La4SbS7 (P-4m2)

La4SbS7 was derived from La4AsTe7 (P-4m2; itself a constructed crystal) by replacing Te by S, then replacing As by Sb.

How was it computed?
We optimised the atoms and lattice with plane-wave r2SCAN in our DFT code, keeping the symmetry. We then ran GAM (VASP) on the result. For comparison we relaxed it with PBEsol (our DFT code) and the machine-learned potential SevenNet-0.

Computing times, on virtual CPUs of a shared Intel Xeon server
Method | k-points | One run
r2SCAN (our DFT code) | 8×8×2 | 4 min on 1 CPU
PBEsol (our DFT code) | 8×8×2 | 2.3 min on 1 CPU
GAM (VASP) | 8×8×2 | not given
r2SCAN+SOC (our DFT code) | 8×8×2 | 6.3 min on 2 CPUs
HSE06 (our DFT code) | 8×8×2 | 2.9 min on 6 CPUs
HISS (our DFT code) | 8×8×2 | 4.1 min on 6 CPUs
SevenNet-0 | n/a | under 1 s on 1 CPU
One run is the wall time to compute the 12-atom cell from scratch, at fixed geometry with those k-points, plus any analysis of its bands, orbitals and charges, which differs between methods.

A machine-learned potential finds that this structure, once disturbed, distorts and gains at least 38 meV per atom. The formation energy's elemental references include the S8 molecule. GAM is a nonseparable gradient functional of the Minnesota family, made for molecules, including those with transition metals. The density of states is a broadened average over interpolated bands, and can be 20% or more from the value at the Fermi level itself.

Where are the atoms?
The crystal is tetragonal, P-4m2 (No. 115), with a = 4.085 Å, c = 17.122 Å. Its sites are Sb 1a (0, 0, 0); S 1b (1/2, 1/2, 0), 1c (1/2, 1/2, 1/2), 1d (0, 0, 1/2), 2g (0, 1/2, 0.3249), 2g (1/2, 0, 0.1917); La 2g (0, 1/2, 0.1558), 2g (1/2, 0, 0.3705).

What does the calculation predict?
Method | Formation energy (eV/atom) | Volume per atom (Å³) | Density of states within 0.4 eV of E_F (states/eV per atom)
r2SCAN | −2.011 | 23.81 | 0.20
PBEsol | −1.822 | 22.71 | 0.21
SevenNet-0 | −1.724 | 23.92 | n/a
GAM | n/a | n/a | 0.26

It has no band gap in r2SCAN, and the states at the Fermi level are mainly S p and Sb p. It has none in HSE06 or HISS either.

What is known of its stability?
At 0 K, SevenNet-0 finds it unstable against strain.